Relaxed point defects in CdIn4SeSb4 (Cm)

Each is one defect in a periodic cell, named by the atoms that it adds and removes. Nearby atoms may have rearranged, and its site needn't be the most stable one. Unless it was free, the lattice is the bulk crystal's, which may come from another functional.

One Se vacancy (Cd5In20Sb20Se4, charge -2), relaxed in r2SCAN:
49
Lattice="5.5339 0 -9.7404 9.6446 0 9.7184 7.5893 -11.5013 -0.011" pbc="T T T"
Cd 13.104 -11.488 -9.654
In 8.99 -6.88 -7.813
In 8.837 -2.257 -7.815
Sb 9.643 -4.548 -6.316
In 12.453 -9.253 -5.915
In 12.467 -4.586 -5.793
Sb 13.17 -6.957 -4.425
Sb 5.564 -0.069 -4.439
In 8.325 -4.555 -3.756
In 8.356 -0.061 -3.799
Sb 16.59 -9.2 -2.412
Sb 8.994 -6.947 -2.357
Sb 8.983 -11.47 -2.349
Sb 8.852 -2.277 -2.086
In 11.776 -11.496 -1.926
In 11.81 -6.998 -1.893
In 11.682 -2.289 -1.922
Sb 19.976 -11.475 -0.453
Sb 12.413 -4.616 -0.461
Sb 12.692 -9.283 -0.391
Sb 4.83 -2.342 -0.445
Cd 15.181 -4.56 0.033
Cd 7.582 -6.923 0.081
Cd 15.583 -9.341 0.273
Cd 7.511 -2.129 0.547
In 17.783 -10.929 1.396
Se 8.338 -9.206 1.504
Se 15.949 -6.796 1.475
Se 15.798 -2.276 1.508
Se 8.243 -4.647 1.565
In 11.039 -9.25 1.923
In 10.95 -4.486 1.959
In 7.124 -0.461 3.047
Sb 11.468 -1.948 3.127
Sb 19.302 -9.261 3.27
Sb 11.741 -6.864 3.317
Sb 4.18 -0.045 3.427
In 14.573 -6.994 3.812
In 14.277 -2.29 3.773
Sb 15.23 -9.514 4.938
Sb 15.183 -4.603 5.244
Sb 7.568 -2.221 5.342
In 17.941 -9.208 5.778
In 10.439 -6.894 5.843
In 10.386 -2.239 5.769
Sb 11.019 -4.544 7.311
In 13.876 -9.342 7.506
In 13.799 -4.648 7.74
Sb 14.49 -6.999 9.15

One Se vacancy (Cd5In20Sb20Se4, charge -1, atomic moments summing to 0.5 μB), relaxed in r2SCAN:
49
Lattice="5.5339 0 -9.7404 9.6446 0 9.7184 7.5893 -11.5013 -0.011" pbc="T T T"
Cd 13.122 -11.493 -9.637
In 8.842 -2.277 -7.813
Sb 9.638 -4.564 -6.32
In 12.446 -9.25 -5.931
Sb 13.161 -6.951 -4.441
Sb 5.56 -0.054 -4.446
In 8.309 -9.215 -3.93
In 8.324 -4.575 -3.764
In 8.355 -0.069 -3.796
Sb 16.624 -9.225 -2.401
Sb 8.991 -6.95 -2.356
Sb 8.967 -11.484 -2.347
Sb 8.868 -2.287 -2.114
In 11.768 -11.484 -1.935
In 11.8 -6.979 -1.914
In 11.697 -2.278 -1.949
Sb 19.985 -11.486 -0.464
Sb 12.411 -4.609 -0.477
Sb 12.659 -9.266 -0.408
Sb 4.834 -2.316 -0.445
Cd 15.173 -4.585 0.032
Cd 7.589 -6.906 0.082
Cd 15.538 -9.338 0.234
Cd 7.525 -2.102 0.493
In 17.853 -11.131 1.499
Se 8.325 -9.202 1.498
Se 15.932 -6.843 1.483
Se 8.248 -4.604 1.54
Se 15.807 -2.288 1.494
In 11.024 -9.233 1.915
In 18.616 -6.889 1.903
In 10.948 -4.504 1.945
In 7.1 -0.316 3.132
Sb 11.495 -1.997 3.157
Sb 19.271 -9.268 3.265
Sb 11.726 -6.866 3.331
Sb 4.154 -0.034 3.408
In 14.555 -6.974 3.82
In 14.312 -2.284 3.767
In 6.93 -4.588 3.911
Sb 15.227 -9.463 4.987
Sb 15.187 -4.593 5.243
Sb 7.578 -2.221 5.29
In 10.383 -2.253 5.781
In 10.424 -6.901 5.868
Sb 11.029 -4.548 7.325
In 13.904 -9.313 7.557
In 13.814 -4.637 7.741
Sb 14.498 -6.974 9.17

One Sb vacancy (Cd5In20Sb19Se5, charge -3), relaxed in r2SCAN:
49
Lattice="5.5339 0 -9.7404 9.6446 0 9.7184 7.5893 -11.5013 -0.011" pbc="T T T"
Sb 9.619 -4.561 -6.391
In 12.443 -4.686 -5.846
In 5.334 -1.6 -5.816
In 12.554 -9.903 -5.651
Sb 5.499 -4.373 -4.552
Sb 13.093 -7.116 -4.54
In 8.377 -9.241 -3.953
In 8.248 -4.608 -3.853
In 15.842 -6.953 -3.839
In 7.422 -0.156 -3.654
Sb 9.309 -11.483 -2.498
Sb 16.423 -9.35 -2.424
Sb 8.948 -6.935 -2.394
Sb 8.924 -2.286 -2.368
In 12.275 -11.385 -2.297
In 19.245 -9.238 -2.031
In 11.754 -6.921 -2.025
In 4.191 -4.527 -2.012
In 11.736 -2.23 -2.023
Sb 20.093 -11.475 -0.513
Sb 12.384 -4.579 -0.541
Sb 4.864 -2.207 -0.51
Sb 12.448 -9.188 -0.443
Cd 7.785 -11.454 -0.093
Cd 15.156 -4.58 -0.002
Cd 15.203 -9.149 0.107
Cd 7.567 -6.991 0.068
Cd 7.595 -2.396 0.113
Se 15.909 -2.272 1.309
Se 8.249 -9.237 1.5
Se 15.84 -6.83 1.507
Se 8.307 -4.653 1.54
Se 8.205 -0.013 1.548
In 10.897 -9.287 1.904
In 18.543 -6.894 1.875
In 11.024 -4.57 1.937
In 3.359 -2.212 1.871
In 10.937 -0.022 1.925
Sb 19.364 -9.2 3.283
Sb 11.943 -2.254 3.349
Sb 11.654 -6.943 3.365
Sb 3.787 -0.007 3.619
In 14.314 -11.495 3.858
In 14.475 -6.804 3.875
Sb 15.192 -9.194 5.263
Sb 7.661 -2.283 5.256
In 10.498 -2.26 5.785
Sb 11.032 -4.606 7.303
Sb 14.435 -6.891 9.176

One Sb vacancy (Cd5In20Sb19Se5, charge +1), relaxed in r2SCAN:
49
Lattice="5.5339 0 -9.7404 9.6446 0 9.7184 7.5893 -11.5013 -0.011" pbc="T T T"
Se 6.188 -2.293 -8.187
In 8.885 -2.358 -7.824
Sb 9.631 -4.645 -6.354
In 12.307 -9.229 -5.914
Sb 13.132 -6.936 -4.463
Sb 5.571 -4.572 -4.457
Sb 13.149 -11.493 -4.445
In 8.409 -9.207 -4.029
In 8.339 -0.011 -3.881
In 15.899 -6.936 -3.831
In 8.346 -4.585 -3.834
Sb 8.99 -6.932 -2.428
Sb 16.488 -9.254 -2.298
Sb 8.868 -2.27 -2.278
In 11.739 -11.479 -1.977
In 11.75 -6.882 -1.982
In 11.608 -2.433 -1.913
Sb 12.442 -9.184 -0.484
Sb 4.798 -2.297 -0.482
Sb 4.889 -6.832 -0.398
Sb 12.431 -4.617 -0.385
Cd 7.664 -6.892 0.048
Cd 15.205 -4.604 0.069
Cd 8.191 -11.484 0.192
Cd 15.16 -9.286 0.213
Cd 7.509 -2.272 0.209
In 11.163 -0.203 0.982
Se 8.281 -9.175 1.537
Se 15.884 -6.899 1.467
Se 8.264 -4.594 1.54
Se 8.323 -0.042 1.539
In 10.981 -9.165 1.909
In 18.551 -7.008 1.965
In 10.942 -4.53 2.015
Sb 19.23 -9.496 3.082
Sb 11.604 -2.098 3.259
Sb 4.08 -0.018 3.339
Sb 11.679 -6.884 3.392
In 14.498 -6.854 3.773
In 6.883 -0.028 3.803
In 6.896 -4.593 3.874
In 14.368 -2.276 3.85
Sb 15.248 -9.198 5.195
Sb 7.576 -2.263 5.395
In 10.383 -2.324 5.828
Sb 18.591 -11.491 7.277
Sb 11.01 -4.605 7.357
In 13.683 -8.748 7.492
In 13.792 -4.585 7.727

One Sb vacancy (Cd5In20Sb19Se5, charge -1), relaxed in r2SCAN:
49
Lattice="5.5339 0 -9.7404 9.6446 0 9.7184 7.5893 -11.5013 -0.011" pbc="T T T"
Cd 12.841 -11.48 -9.182
Se 6.3 -2.303 -8.306
Sb 9.71 -4.573 -6.38
In 12.36 -9.169 -5.957
Sb 13.052 -11.487 -4.469
Sb 13.131 -6.885 -4.452
In 8.347 -4.602 -3.874
In 15.864 -11.484 -3.822
In 8.588 -9.704 -3.45
Sb 8.92 -6.959 -2.457
Sb 16.567 -9.167 -2.383
Sb 9.018 -2.295 -2.384
In 3.417 -0.199 -2.361
In 11.662 -6.938 -1.963
In 11.824 -2.347 -2.045
In 4.168 -4.596 -1.945
Sb 12.206 -9.453 -0.739
Sb 19.969 -11.471 -0.587
Sb 4.793 -2.158 -0.64
Sb 4.875 -6.889 -0.459
Sb 12.443 -4.635 -0.483
Cd 15.023 -9.312 -0.035
Cd 7.647 -6.802 0.013
Cd 15.212 -4.688 -0.001
Cd 7.564 -2.216 0.029
Se 15.846 -6.967 1.43
Se 15.836 -11.47 1.498
Se 8.296 -9.161 1.48
Se 8.268 -4.513 1.488
In 11.013 -9.249 1.802
In 3.483 -2.292 1.841
In 18.552 -11.435 1.87
In 18.552 -6.929 1.895
In 10.946 -4.585 1.896
Sb 11.717 -6.93 3.286
Sb 11.699 -2.258 3.338
Sb 4.086 -0.001 3.407
Sb 19.18 -9.195 3.46
In 14.516 -2.297 3.74
In 14.551 -6.945 3.81
In 14.509 -11.47 3.904
In 7.025 -4.488 3.892
Sb 15.211 -4.594 5.244
Sb 15.423 -9.208 5.302
Sb 7.939 -2.181 5.378
In 10.383 -6.898 5.805
In 10.892 -1.99 6.121
Sb 11.045 -4.595 7.304
In 13.847 -9.114 7.656

One Sb vacancy (Cd5In20Sb19Se5, charge -2, atomic moments summing to 0.6 μB), relaxed in r2SCAN:
49
Lattice="5.5339 0 -9.7404 9.6446 0 9.7184 7.5893 -11.5013 -0.011" pbc="T T T"
Se 6.24 -2.232 -8.326
In 8.884 -2.206 -7.817
Sb 9.633 -4.576 -6.389
In 12.599 -9.886 -5.88
In 12.452 -4.742 -5.858
In 5.072 -1.589 -5.849
Sb 5.529 -4.306 -4.554
Sb 13.107 -7.188 -4.531
In 8.395 -9.24 -3.946
In 8.282 -4.584 -3.856
In 15.85 -6.951 -3.826
In 7.443 -0.074 -3.573
Sb 9.328 -11.499 -2.509
Sb 16.468 -9.308 -2.383
Sb 8.949 -6.922 -2.406
Sb 8.92 -2.262 -2.366
In 4.684 0 -2.172
In 11.749 -6.953 -2.02
In 4.179 -4.54 -2.036
In 11.726 -2.236 -2.016
Sb 12.406 -4.595 -0.564
Sb 20.103 -11.487 -0.516
Sb 12.466 -9.215 -0.447
Sb 4.868 -2.286 -0.446
Cd 7.788 -11.466 -0.108
Cd 7.569 -6.931 0.045
Cd 15.162 -4.552 0.038
Cd 15.212 -9.134 0.125
Cd 7.62 -2.387 0.121
Se 8.3 -9.207 1.41
Se 15.858 -6.815 1.514
Se 8.313 -4.657 1.539
Se 8.184 -0.003 1.551
In 18.495 -11.492 1.885
In 10.933 -9.294 1.917
In 18.562 -6.889 1.854
In 11.024 -4.616 1.895
Sb 19.365 -9.201 3.276
Sb 11.821 -2.262 3.313
Sb 11.677 -6.937 3.376
Sb 3.766 -0.003 3.66
In 14.491 -6.764 3.867
In 6.721 -0.006 3.888
Sb 15.212 -9.182 5.243
Sb 7.636 -2.323 5.261
In 10.462 -2.263 5.797
Sb 11.013 -4.594 7.325
In 13.757 -9.248 7.699
Sb 14.447 -6.894 9.154

One Cd vacancy (Cd4In20Sb20Se5, charge -2), relaxed in r2SCAN:
49
Lattice="5.5339 0 -9.7404 9.6446 0 9.7184 7.5893 -11.5013 -0.011" pbc="T T T"
In 8.814 -2.319 -7.885
Sb 9.631 -4.6 -6.404
In 12.469 -9.183 -5.993
Sb 5.509 -0.003 -4.468
Sb 13.155 -6.914 -4.447
Sb 5.575 -4.582 -4.449
In 8.361 -4.616 -3.853
In 8.286 -0.006 -3.861
In 8.373 -9.347 -3.833
Sb 16.591 -9.225 -2.372
Sb 8.936 -6.95 -2.386
Sb 9.004 -2.296 -2.364
In 11.711 -6.894 -1.97
In 3.962 -0.004 -2.03
In 19.384 -9.344 -1.944
In 11.791 -2.178 -1.942
Sb 12.404 -9.231 -0.525
Sb 12.439 -4.578 -0.518
Sb 4.82 -2.278 -0.512
Sb 12.831 -0.02 -0.454
Cd 15.157 -9.226 0.049
Cd 7.61 -6.898 0.118
Cd 15.204 -4.593 0.104
Cd 7.573 -2.273 0.058
Se 15.837 -2.302 1.408
Se 15.873 -11.495 1.472
Se 8.271 -9.145 1.459
Se 15.869 -6.923 1.478
Se 8.28 -4.559 1.488
In 11.032 -0.001 1.704
In 10.889 -9.171 1.859
In 18.567 -6.936 1.869
In 10.975 -4.567 1.886
Sb 19.281 -9.25 3.324
Sb 11.698 -6.892 3.339
Sb 11.686 -2.252 3.341
Sb 4.039 -0.002 3.329
In 14.524 -2.309 3.715
In 14.511 -6.904 3.825
In 6.911 -4.599 3.826
In 6.864 -0.006 3.8
Sb 15.22 -9.224 5.263
Sb 7.632 -2.294 5.271
In 10.412 -6.904 5.881
In 10.427 -2.174 5.903
Sb 10.996 -4.573 7.344
Sb 10.795 -0.012 7.657
In 13.775 -4.61 7.752
Sb 14.497 -6.935 9.203

One In vacancy (Cd5In19Sb20Se5, charge -3), relaxed in r2SCAN:
49
Lattice="5.5339 0 -9.7404 9.6446 0 9.7184 7.5893 -11.5013 -0.011" pbc="T T T"
Cd 5.533 0 -9.663
Se 6.202 -2.306 -8.228
In 8.899 -2.184 -7.766
Sb 9.642 -4.583 -6.399
In 12.398 -9.183 -5.914
Sb 13.185 -11.498 -4.469
Sb 13.144 -6.854 -4.475
In 8.419 -0.001 -3.983
In 8.353 -4.58 -3.854
Sb 16.575 -9.226 -2.379
Sb 8.95 -6.92 -2.371
Sb 8.978 -2.276 -2.359
Sb 1.39 0 -2.366
In 11.805 -2.282 -2.122
In 11.76 -11.496 -1.976
In 11.746 -6.93 -1.974
In 4.139 -4.568 -1.971
Sb 20.03 -11.493 -0.548
Sb 12.455 -9.211 -0.455
Sb 12.422 -4.577 -0.533
Sb 4.853 -2.295 -0.452
Cd 15.245 -9.346 0.102
Cd 7.585 -6.862 0.096
Cd 15.179 -4.648 0.074
Cd 7.641 -2.168 0.12
Se 8.264 -9.182 1.504
Se 15.868 -6.926 1.503
Se 8.278 -4.562 1.513
Se 8.29 -0.006 1.596
In 10.9 -0.005 1.799
In 18.552 -6.911 1.879
In 10.968 -4.603 1.889
In 10.966 -9.347 1.976
Sb 11.71 -6.937 3.33
Sb 19.233 -9.228 3.354
Sb 11.644 -2.28 3.365
Sb 4.439 -0.026 3.405
In 14.454 -2.312 3.821
In 14.541 -7.065 3.921
In 6.939 -4.426 3.916
Sb 15.115 -9.573 5.076
Sb 7.483 -1.914 5.077
Sb 15.208 -4.638 5.263
In 17.799 -9.207 5.864
In 10.4 -6.923 5.864
In 10.184 -2.275 5.861
Sb 10.991 -4.575 7.34
In 13.871 -9.199 7.597
Sb 14.476 -6.914 9.201

One interstitial Se atom (Cd5In20Sb20Se6, charge -2), relaxed in r2SCAN:
51
Lattice="5.5339 0 -9.7404 9.6446 0 9.7184 7.5893 -11.5013 -0.011" pbc="T T T"
Cd 13.089 -11.365 -9.637
Se 6.204 -2.03 -8.133
In 8.88 -2.343 -7.788
Sb 9.589 -4.729 -6.445
Sb 10.078 -9.14 -6.288
In 12.358 -4.591 -5.86
In 12.746 -9.169 -5.713
Sb 5.534 -4.555 -4.378
Sb 13.25 -6.81 -4.342
Sb 5.616 -0.053 -4.327
In 8.461 -9.179 -3.974
In 8.353 -4.626 -3.899
In 15.99 -6.871 -3.769
In 8.385 -0.059 -3.849
Sb 16.599 -9.261 -2.404
Sb 8.963 -6.922 -2.343
Sb 8.918 -2.371 -2.348
In 11.752 -6.9 -1.928
In 11.673 -2.26 -1.944
In 4.075 0.001 -1.928
Sb 19.995 -11.447 -0.504
Sb 12.487 -9.232 -0.483
Sb 12.346 -4.549 -0.471
Sb 4.709 -2.351 -0.489
Cd 15.179 -9.824 -0.037
Cd 7.4 -2.785 0.002
Cd 7.555 -7.02 0.096
Cd 15.048 -4.139 0.078
Se 8.131 -0.706 1.416
Se 15.823 -6.157 1.518
Se 8.385 -9.182 1.578
Se 8.245 -4.819 1.578
In 18.442 -11.193 1.843
In 18.433 -7.103 1.802
In 11.057 -9.176 1.933
Se 16.748 -9.176 1.922
In 10.924 -4.543 1.948
Sb 11.601 -2.129 3.28
Sb 11.716 -6.843 3.41
Sb 4.119 -0.031 3.368
In 14.556 -6.765 3.714
In 6.947 -0.059 3.7
In 14.394 -2.261 3.864
Sb 15.297 -9.182 5.087
Sb 7.576 -2.287 5.329
In 10.375 -2.276 5.831
Sb 18.542 -11.47 7.346
Sb 10.959 -4.523 7.41
In 13.88 -9.219 7.582
In 13.715 -4.634 7.767
Sb 14.461 -6.958 9.197

One interstitial Sb atom (Cd5In20Sb21Se5, charge +3), loosely relaxed in r2SCAN:
51
Lattice="5.5339 0 -9.7404 9.6446 0 9.7184 7.5893 -11.5013 -0.011" pbc="T T T"
Se 6.26 -2.321 -8.269
Sb 9.646 -4.607 -6.365
In 12.449 -9.23 -5.92
Sb 5.644 -0.02 -4.455
Sb 13.177 -6.913 -4.442
In 7.967 -4.605 -3.98
In 8.416 -9.174 -3.888
In 8.431 -0.016 -3.903
Sb 10.986 -4.644 -3.171
Sb 8.987 -11.479 -2.378
Sb 16.577 -9.227 -2.377
Sb 9.045 -2.377 -2.373
Sb 9.002 -6.837 -2.348
In 4.159 -0.07 -2.044
In 4.139 -4.576 -1.925
In 11.915 -7.233 -1.799
In 11.934 -1.966 -1.835
Sb 4.908 -6.877 -0.532
Sb 12.458 -4.577 -0.52
Sb 4.906 -2.305 -0.498
Sb 20.131 -11.24 -0.369
Sb 12.543 -9.461 -0.345
Cd 15.283 -4.608 0.042
Cd 15.31 -9.176 0.104
Cd 7.612 -6.914 0.144
Cd 7.635 -2.291 0.093
Cd 0.129 -0.011 0.119
Se 8.317 -4.59 1.422
Se 8.304 -9.184 1.499
Se 15.911 -6.867 1.457
Se 8.294 -0.005 1.485
In 18.605 -6.912 1.839
In 18.509 -11.48 1.909
In 10.926 -9.231 1.941
In 10.946 -4.609 1.876
In 3.408 -2.303 1.875
Sb 19.304 -9.194 3.323
Sb 11.675 -6.917 3.306
Sb 11.695 -2.29 3.286
Sb 4.154 -0.027 3.343
In 14.477 -6.974 3.728
In 6.995 -4.606 3.704
In 14.491 -2.22 3.726
In 14.533 -11.492 3.809
Sb 14.925 -4.597 5.186
Sb 15.281 -9.189 5.254
Sb 7.659 -2.311 5.289
In 10.463 -2.292 5.85
In 10.453 -6.906 5.878
Sb 11.038 -4.595 7.345
In 13.807 -9.117 7.669

One interstitial Sb atom (Cd5In20Sb21Se5, charge -1), relaxed in r2SCAN:
51
Lattice="5.5339 0 -9.7404 9.6446 0 9.7184 7.5893 -11.5013 -0.011" pbc="T T T"
Se 6.225 -1.953 -8.216
In 9.2 -6.754 -7.99
Sb 9.845 -4.526 -6.373
In 12.306 -9.226 -5.953
Sb 5.508 -0.001 -4.469
Sb 12.968 -6.929 -4.443
In 8.277 -4.66 -4
In 8.303 -0.05 -4.01
In 8.303 -9.15 -3.926
In 15.652 -6.978 -3.663
Sb 8.833 -2.353 -2.479
Sb 8.949 -11.441 -2.416
Sb 16.503 -9.356 -2.418
Sb 8.932 -6.878 -2.396
In 11.713 -11.485 -1.984
In 11.585 -2.389 -1.995
In 11.68 -6.925 -1.918
Sb 4.782 -2.366 -0.594
Sb 12.35 -0.053 -0.581
Sb 12.454 -9.226 -0.457
Sb 12.472 -4.585 -0.488
Cd 7.502 -11.344 -0.015
Cd 7.58 -6.905 0.045
Cd 15.256 -4.136 -0.035
Cd 7.518 -2.498 -0.006
Cd 15.432 -9.724 0.137
Sb 14.696 -7.232 0.934
Se 8.181 -9.149 1.476
Se 8.293 -4.659 1.482
Se 8.301 -0.387 1.583
In 3.361 -2.352 1.82
In 10.978 -0.042 1.849
In 10.867 -9.166 1.867
Se 16.567 -5.56 1.897
In 10.977 -4.668 1.903
Sb 19.158 -9.147 3.216
Sb 4.084 -0.02 3.241
Sb 11.698 -2.32 3.322
Sb 11.327 -6.947 3.534
In 14.132 -7.098 3.658
In 14.491 -2.329 3.804
In 7.053 -4.524 3.875
In 6.854 -0.044 3.853
Sb 15.146 -4.767 5.059
Sb 15.167 -9.211 5.219
Sb 7.651 -2.267 5.374
In 10.427 -2.259 5.842
Sb 10.993 -4.593 7.292
In 13.792 -4.622 7.545
In 13.743 -9.264 7.659
Sb 14.541 -6.924 9.021

One interstitial Sb atom (Cd5In20Sb21Se5, charge -3), relaxed in r2SCAN:
51
Lattice="5.5339 0 -9.7404 9.6446 0 9.7184 7.5893 -11.5013 -0.011" pbc="T T T"
Se 6.373 -2.463 -8.157
Sb 9.607 -4.635 -6.306
In 12.528 -8.863 -6.159
In 5.1 -2.234 -5.728
In 12.287 -4.845 -5.405
Sb 13.192 -11.255 -4.527
In 8.341 -9.239 -3.932
In 8.14 -4.684 -3.88
In 8.318 -0.009 -3.85
Sb 12.893 -7.099 -3.809
In 15.678 -6.902 -3.741
Sb 8.953 -2.371 -2.484
Sb 16.603 -9.217 -2.408
Sb 8.994 -6.956 -2.421
In 11.736 -2.298 -2.056
In 11.778 -11.417 -2.032
In 4.226 -4.612 -2.032
In 11.614 -6.891 -1.412
Sb 4.901 -2.268 -0.568
Sb 12.415 -0.051 -0.537
Sb 12.551 -4.484 -0.417
Sb 12.515 -9.275 -0.291
Cd 7.569 -7.574 -0.181
Cd 7.658 -2.082 -0.058
Cd 15.165 -0.532 -0.135
Cd 15.322 -9.054 0.075
Cd 15.32 -4.68 0.086
Se 8.302 -9.861 1.192
Se 15.91 -11.295 1.477
Se 16.022 -6.86 1.484
In 18.682 -6.921 1.834
In 10.799 -9.378 1.887
In 11.033 -4.292 1.863
Se 8.633 -3.392 1.928
In 3.536 -2.316 1.898
In 10.985 -0.024 1.889
Sb 7.871 -6.438 2.325
Sb 10.604 -6.822 3.149
Sb 19.336 -9.23 3.303
In 13.917 -7.005 3.392
Sb 11.977 -2.194 3.419
Sb 4.184 -0.022 3.432
In 14.604 -11.458 3.855
Sb 15.074 -4.782 5.146
Sb 15.227 -9.061 5.183
Sb 7.673 -2.344 5.27
In 10.473 -2.352 5.779
Sb 11.055 -0.06 7.263
Sb 11.082 -4.615 7.352
In 13.839 -9.247 7.644
Sb 14.514 -6.964 9.128

One interstitial Sb atom (Cd5In20Sb21Se5, charge +2, atomic moments summing to 0.5 μB), relaxed in r2SCAN:
51
Lattice="5.5339 0 -9.7404 9.6446 0 9.7184 7.5893 -11.5013 -0.011" pbc="T T T"
Se 6.275 -2.015 -8.138
Sb 9.644 -4.589 -6.389
In 12.375 -9.219 -5.945
Sb 13.178 -11.485 -4.477
Sb 13.123 -6.91 -4.52
Sb 5.563 -4.546 -4.396
In 8.318 -9.217 -3.899
In 8.336 -4.58 -3.884
In 8.359 -0.054 -3.855
In 15.851 -6.903 -3.785
Sb 8.929 -11.491 -2.378
Sb 16.551 -9.246 -2.358
Sb 8.817 -6.908 -2.374
Sb 8.994 -2.344 -2.335
In 11.561 -6.909 -2.17
In 11.788 -2.273 -2.088
In 4.1 -0.131 -2.09
In 4.153 -4.588 -1.95
Sb 12.217 -9.276 -0.532
Sb 4.865 -6.91 -0.523
Sb 12.422 -4.636 -0.482
Sb 4.875 -2.302 -0.484
Sb 12.466 -0.022 -0.529
Sb 14.224 -6.999 -0.341
Cd 14.947 -10.078 -0.224
Cd 7.598 -11.353 0.077
Cd 7.576 -6.909 0.142
Cd 15.29 -4.04 0.055
Cd 7.61 -2.475 0.09
Se 8.288 -9.148 1.524
Se 8.311 -4.666 1.513
Se 8.285 -0.241 1.571
Se 15.962 -6.331 1.691
In 18.615 -6.873 1.834
In 10.98 -0.011 1.831
In 10.964 -4.648 1.948
In 3.418 -2.285 1.897
In 10.935 -9.184 1.988
Sb 19.219 -9.205 3.289
Sb 11.7 -2.296 3.304
Sb 11.68 -6.905 3.44
Sb 4.103 -0.007 3.373
In 6.894 -4.578 3.801
In 14.468 -2.283 3.846
In 14.46 -11.494 3.86
In 14.473 -6.834 3.895
Sb 7.68 -2.309 5.235
Sb 15.198 -9.187 5.251
In 10.437 -2.278 5.824
Sb 11.026 -4.554 7.357
In 13.811 -9.219 7.747

One interstitial Sb atom (Cd5In20Sb21Se5, charge -2, atomic moments summing to 0.5 μB), relaxed in r2SCAN:
51
Lattice="5.5339 0 -9.7404 9.6446 0 9.7184 7.5893 -11.5013 -0.011" pbc="T T T"
Se 6.326 -2.435 -8.163
Sb 9.512 -4.639 -6.304
In 12.531 -8.914 -6.093
In 5.089 -2.237 -5.723
In 12.167 -4.856 -5.412
Sb 13.188 -11.295 -4.483
In 8.342 -9.252 -3.919
Sb 12.954 -7.077 -3.892
In 15.756 -6.886 -3.771
In 8.127 -4.687 -3.841
In 8.315 -0.026 -3.831
Sb 8.957 -2.38 -2.459
Sb 16.583 -9.222 -2.413
Sb 8.942 -6.973 -2.387
In 11.743 -2.326 -2.067
In 11.762 -11.488 -2.01
In 4.232 -4.625 -2.025
In 11.587 -7 -1.495
Sb 12.62 -4.578 -0.555
Sb 12.421 -0.064 -0.559
Sb 4.877 -2.313 -0.517
Sb 12.495 -9.332 -0.294
Cd 7.474 -7.469 -0.128
Cd 7.62 -2.098 -0.055
Cd 15.165 -0.412 -0.068
Cd 15.298 -9.1 0.068
Cd 15.356 -4.689 0.081
Se 8.263 -9.708 1.293
Se 15.914 -11.37 1.471
Se 15.953 -6.895 1.491
In 18.595 -11.484 1.848
In 18.608 -6.923 1.835
In 11.305 -4.266 1.817
Se 8.789 -3.539 1.806
In 10.822 -9.323 1.922
In 3.475 -2.299 1.924
Sb 8.027 -6.1 2.236
Sb 10.753 -6.753 3.141
Sb 19.334 -9.205 3.306
Sb 11.972 -2.132 3.438
Sb 4.156 -0.01 3.441
In 13.94 -7.01 3.485
In 14.577 -11.484 3.835
Sb 15.233 -9.102 5.169
Sb 15.076 -4.772 5.162
Sb 7.642 -2.369 5.237
In 10.434 -2.358 5.792
Sb 11.102 -4.604 7.35
Sb 11.039 -0.067 7.291
In 13.82 -9.279 7.615
Sb 14.433 -6.996 9.125

One interstitial In atom (Cd5In21Sb20Se5, charge +3), relaxed in r2SCAN:
51
Lattice="5.5339 0 -9.7404 9.6446 0 9.7184 7.5893 -11.5013 -0.011" pbc="T T T"
Se 6.219 -2.327 -8.239
In 8.875 -2.314 -7.856
Sb 9.62 -4.603 -6.379
In 12.343 -9.198 -5.823
Sb 13.199 -6.881 -4.515
Sb 5.611 -0.025 -4.514
In 8.259 -4.381 -3.918
In 8.353 -0.014 -3.834
Sb 8.972 -6.844 -2.477
Sb 16.493 -9.196 -2.37
Sb 8.989 -2.262 -2.28
In 11.818 -6.788 -2.06
In 4.226 -0.103 -2.058
In 19.282 -9.201 -1.959
In 4.188 -4.585 -1.975
In 11.766 -2.313 -1.996
In 9.594 -9.183 -0.928
Sb 12.438 -9.21 -0.54
Sb 4.85 -6.903 -0.517
Sb 12.45 -4.575 -0.471
Sb 4.851 -2.319 -0.464
Sb 12.436 -0.005 -0.532
Cd 7.555 -6.82 0.122
Cd 15.175 -4.615 0.1
Cd 7.57 -2.298 0.123
Cd 15.132 -0.096 0.128
Cd 15.356 -9.185 0.159
Se 15.857 -11.489 1.48
Se 15.874 -6.893 1.489
Se 8.279 -4.578 1.491
Se 8.322 -9.21 1.571
In 18.556 -6.869 1.844
In 10.946 -0.026 1.838
In 10.935 -4.578 1.874
In 11.062 -9.215 2.083
Sb 19.248 -9.206 3.242
Sb 11.672 -2.283 3.344
Sb 11.725 -6.832 3.364
Sb 4.132 -0.075 3.401
In 14.523 -11.495 3.807
In 14.524 -6.9 3.81
In 6.886 -4.592 3.793
In 14.47 -2.306 3.779
Sb 15.132 -9.202 5.298
Sb 15.171 -4.589 5.253
Sb 7.593 -2.307 5.264
In 17.913 -9.2 5.705
In 10.323 -2.517 5.805
In 10.417 -6.89 5.87
Sb 11.02 -0.036 7.3
Sb 11.056 -4.641 7.433
